Relaxed structures: Fm-3m Au(111) on Fddd TiSi2(001)

19 cells of Au(111) on 7 of TiSi2(001), with [5-3-2] along [1-30]; the film is strained by −0.3% and −0.8% in the plane and +0.8% along its normal. The learned potential PET-MAD placed the film on the substrate, for up to three pairs of terminations. DFT then relaxed up to 6 Å on each side of the interface, with the rest of the substrate held and the rest of the film rigid, and the same atoms of each slab alone.

The interface (Au95Si84Ti42), relaxed in r2SCAN+rVV10:
221
Lattice="9.4713 8.2623 0 -11.912 4.1312 0 0 0 35.84" pbc="T T F"
Ti -7.16 4.13 6.638
Ti -2.403 4.13 6.638
Ti 2.353 4.13 6.638
Ti -4.802 8.261 6.638
Ti -0.046 8.261 6.638
Ti 4.711 8.261 6.638
Ti 9.467 8.261 6.638
Si -2.375 1.488 6.66
Si -4.78 2.642 6.662
Si -0.024 2.642 6.662
Si -9.531 5.619 6.66
Si -4.774 5.619 6.66
Si -0.018 5.619 6.66
Si 4.739 5.619 6.66
Si -7.179 6.773 6.662
Si -2.423 6.773 6.662
Si 2.334 6.773 6.662
Si 7.09 6.773 6.662
Si -2.417 9.75 6.66
Si 2.34 9.75 6.66
Si -0.066 10.904 6.662
Ti -9.535 4.131 8.741
Ti -4.778 4.131 8.741
Ti -0.022 4.131 8.741
Ti 4.735 4.131 8.741
Ti -2.421 8.262 8.741
Ti 2.336 8.262 8.741
Ti 7.092 8.262 8.741
Si 0.021 1.376 8.769
Si -7.179 2.752 8.768
Si -2.422 2.752 8.768
Si 2.334 2.752 8.768
Si -7.135 5.507 8.769
Si -2.378 5.507 8.769
Si 2.378 5.507 8.769
Si -4.821 6.883 8.768
Si -0.065 6.883 8.768
Si 4.692 6.883 8.768
Si -4.777 9.638 8.769
Si -0.021 9.638 8.769
Si 4.736 9.638 8.769
Si -2.464 11.014 8.768
Ti -5.957 2.065 10.876
Ti -1.2 2.065 10.876
Si -8.318 3.47 10.873
Si -3.562 3.47 10.873
Si 1.195 3.47 10.873
Si -10.754 4.792 10.874
Si -5.998 4.792 10.874
Si -1.241 4.792 10.874
Si 3.516 4.792 10.874
Ti -8.356 6.197 10.876
Ti -3.599 6.196 10.876
Ti 1.157 6.196 10.876
Ti 5.914 6.197 10.876
Si -5.961 7.601 10.873
Si -1.204 7.601 10.873
Si 3.552 7.601 10.873
Si 8.309 7.601 10.873
Si -3.64 8.923 10.874
Si 1.116 8.923 10.874
Si 5.873 8.923 10.874
Ti -1.242 10.328 10.876
Si -1.224 0.67 12.982
Ti -3.584 2.062 12.982
Ti 1.178 2.068 12.983
Si -5.935 3.467 13.003
Si -1.198 3.471 12.994
Si 3.581 3.463 13.005
Si -8.376 4.801 12.998
Si -3.625 4.794 13.012
Si 1.137 4.797 12.994
Ti -5.978 6.197 13.005
Ti -1.222 6.197 12.976
Ti 3.537 6.196 13.004
Si -3.578 7.597 12.996
Si 1.182 7.598 13.01
Si 5.936 7.59 13
Si -6.021 8.929 13.004
Si -1.246 8.923 12.993
Si 3.495 8.927 13.002
Ti -3.621 10.325 12.983
Ti 1.142 10.331 12.981
Si -1.219 11.723 12.982
Ti 0.001 0.003 15.098
Si -2.357 1.363 15.098
Si -4.81 2.727 15.114
Si -0.063 2.752 15.086
Ti 2.363 4.157 15.14
Si -4.741 5.537 15.141
Si -0.028 5.508 15.098
Si 4.788 5.519 15.149
Si -9.505 5.55 15.125
Si 7.066 6.843 15.128
Si -7.228 6.875 15.149
Si -2.413 6.888 15.103
Si 2.302 6.861 15.137
Ti -4.803 8.24 15.144
Si -2.376 9.644 15.087
Si 2.37 9.668 15.11
Si -0.083 11.037 15.094
Ti -7.167 4.13 15.155
Ti -2.415 4.117 15.176
Ti -0.026 8.281 15.17
Ti 4.728 8.266 15.153
Si -0.096 1.449 17.169
Si 2.05 2.778 17.199
Si -2.626 5.623 17.197
Si 0.196 6.772 17.183
Si -4.484 9.608 17.217
Si -2.353 10.953 17.162
Si -2.371 2.598 17.279
Si -7.112 2.67 17.265
Ti -4.786 4.106 17.276
Ti -0.15 4.148 17.267
Ti 4.735 4.132 17.284
Ti -9.575 4.176 17.278
Si -6.985 5.512 17.286
Si 4.535 6.881 17.275
Ti -2.283 8.245 17.274
Ti 7.126 8.221 17.277
Ti 2.342 8.29 17.273
Si 4.678 9.717 17.279
Si -0.07 9.802 17.269
Si 2.372 5.513 17.393
Si -4.828 6.882 17.39
Au -8.578 6.236 19.105
Au -1.199 6.21 19.147
Au 6.126 6.166 19.101
Au -6.566 4.286 19.545
Au 4.159 8.162 19.532
Au 0.438 1.36 19.594
Au -4.363 2.557 19.599
Au -1.673 3.386 19.6
Au -3.875 5.376 19.643
Au -0.751 9.028 19.591
Au 1.955 9.876 19.594
Au -2.838 11.074 19.589
Au 1.005 4.143 19.735
Au 3.565 5.02 19.652
Au 1.475 7.063 19.676
Au -6.022 7.383 19.678
Au -3.459 8.318 19.728
Au -9.474 3.574 19.881
Au 7.05 8.812 19.886
Au 4.831 6.37 21.867
Au 1.5 2.612 22.041
Au -6.197 2.864 21.998
Au -3.425 3.748 22.044
Au -0.69 4.661 21.988
Au -8.247 4.897 21.992
Au -5.546 5.702 22.014
Au -2.806 6.579 21.988
Au -0.125 7.422 22.002
Au -7.712 7.658 21.985
Au 2.658 8.293 22.026
Au -2.211 9.423 22.04
Au -1.27 1.847 22.085
Au -11.121 3.977 22.106
Au 2.064 5.49 22.087
Au 7.533 7.158 22.065
Au -4.992 8.534 22.093
Au 5.375 9.194 22.085
Au 0.542 10.239 22.111
Au -2.926 2.158 24.422
Au -0.177 3.028 24.422
Au -7.813 3.245 24.422
Au 2.572 3.898 24.422
Au -5.064 4.115 24.422
Au 5.322 4.767 24.422
Au -2.315 4.985 24.422
Au -9.951 5.202 24.422
Au 0.435 5.855 24.422
Au -7.202 6.072 24.422
Au 3.184 6.724 24.422
Au -4.452 6.942 24.422
Au 5.933 7.594 24.422
Au -1.703 7.811 24.422
Au 8.683 8.464 24.422
Au 1.046 8.681 24.422
Au 3.796 9.551 24.422
Au -3.841 9.768 24.422
Au -1.091 10.638 24.422
Au 0.333 1.433 26.815
Au -4.555 2.52 26.815
Au -1.805 3.39 26.815
Au -9.442 3.607 26.815
Au 0.944 4.259 26.815
Au -6.692 4.477 26.815
Au 3.694 5.129 26.815
Au -3.943 5.346 26.815
Au 6.443 5.999 26.815
Au -1.194 6.216 26.815
Au -8.83 6.434 26.815
Au 1.556 7.086 26.815
Au -6.081 7.303 26.815
Au 4.305 7.956 26.815
Au -3.331 8.173 26.815
Au 7.055 8.825 26.815
Au -0.582 9.043 26.815
Au 2.167 9.912 26.815
Au -2.72 11 26.815
Au -1.295 1.8 29.268
Au 1.454 2.67 29.268
Au -6.182 2.888 29.268
Au -3.433 3.757 29.268
Au -11.069 3.975 29.268
Au -0.683 4.627 29.268
Au -8.32 4.844 29.268
Au 2.066 5.497 29.268
Au -5.57 5.714 29.268
Au 4.815 6.366 29.268
Au -2.821 6.584 29.268
Au 7.565 7.236 29.268
Au -0.072 7.454 29.268
Au -7.708 7.671 29.268
Au 2.678 8.323 29.268
Au -4.959 8.541 29.268
Au 5.427 9.193 29.268
Au -2.209 9.41 29.268
Au 0.54 10.28 29.268

The strained slab of Fm-3m Au(111) alone (Au95), relaxed in r2SCAN+rVV10:
95
Lattice="9.4713 8.2623 0 -11.912 4.1312 0 0 0 23.04" pbc="T T F"
Au 0.328 1.434 6.76
Au -4.559 2.521 6.76
Au -1.81 3.391 6.759
Au -9.447 3.609 6.76
Au 0.939 4.261 6.759
Au -6.697 4.478 6.76
Au 3.688 5.13 6.76
Au -3.948 5.348 6.759
Au 6.438 6 6.76
Au -1.199 6.217 6.759
Au -8.835 6.435 6.76
Au 1.551 7.087 6.76
Au -6.086 7.305 6.76
Au 4.3 7.957 6.76
Au -3.336 8.174 6.759
Au 7.05 8.826 6.76
Au -0.587 9.044 6.76
Au 2.163 9.914 6.76
Au -2.725 11.001 6.76
Au -1.308 1.812 9.163
Au 1.442 2.681 9.163
Au -6.195 2.899 9.163
Au -3.445 3.769 9.163
Au -11.082 3.986 9.163
Au -0.696 4.638 9.163
Au -8.332 4.856 9.163
Au 2.054 5.508 9.163
Au -5.583 5.725 9.163
Au 4.803 6.378 9.163
Au -2.834 6.595 9.163
Au 7.552 7.248 9.163
Au -0.084 7.465 9.163
Au -7.72 7.682 9.163
Au 2.665 8.334 9.163
Au -4.971 8.552 9.163
Au 5.415 9.204 9.163
Au -2.222 9.422 9.163
Au 0.527 10.291 9.163
Au -2.925 2.178 11.524
Au -0.175 3.047 11.524
Au -7.812 3.265 11.524
Au 2.574 3.917 11.524
Au -5.063 4.134 11.524
Au 5.323 4.787 11.524
Au -2.313 5.004 11.524
Au -9.95 5.221 11.524
Au 0.436 5.874 11.524
Au -7.2 6.091 11.524
Au 3.186 6.744 11.524
Au -4.451 6.961 11.524
Au 5.935 7.613 11.524
Au -1.702 7.831 11.524
Au 8.684 8.483 11.524
Au 1.048 8.7 11.524
Au 3.797 9.57 11.524
Au -3.839 9.788 11.524
Au -1.09 10.657 11.524
Au 0.334 1.452 13.917
Au -4.553 2.539 13.917
Au -1.804 3.409 13.917
Au -9.44 3.626 13.917
Au 0.946 4.279 13.917
Au -6.691 4.496 13.917
Au 3.695 5.148 13.917
Au -3.941 5.366 13.917
Au 6.444 6.018 13.917
Au -1.192 6.235 13.917
Au -8.829 6.453 13.917
Au 1.557 7.105 13.917
Au -6.079 7.323 13.917
Au 4.307 7.975 13.917
Au -3.33 8.192 13.917
Au 7.056 8.845 13.917
Au -0.58 9.062 13.917
Au 2.169 9.932 13.917
Au -2.718 11.019 13.917
Au -1.293 1.82 16.37
Au 1.456 2.689 16.37
Au -6.181 2.907 16.37
Au -3.431 3.776 16.37
Au -11.068 3.994 16.37
Au -0.682 4.646 16.37
Au -8.318 4.864 16.37
Au 2.068 5.516 16.37
Au -5.569 5.733 16.37
Au 4.817 6.386 16.37
Au -2.82 6.603 16.37
Au 7.566 7.255 16.37
Au -0.07 7.473 16.37
Au -7.707 7.69 16.37
Au 2.679 8.342 16.37
Au -4.957 8.56 16.37
Au 5.429 9.212 16.37
Au -2.208 9.43 16.37
Au 0.541 10.299 16.37
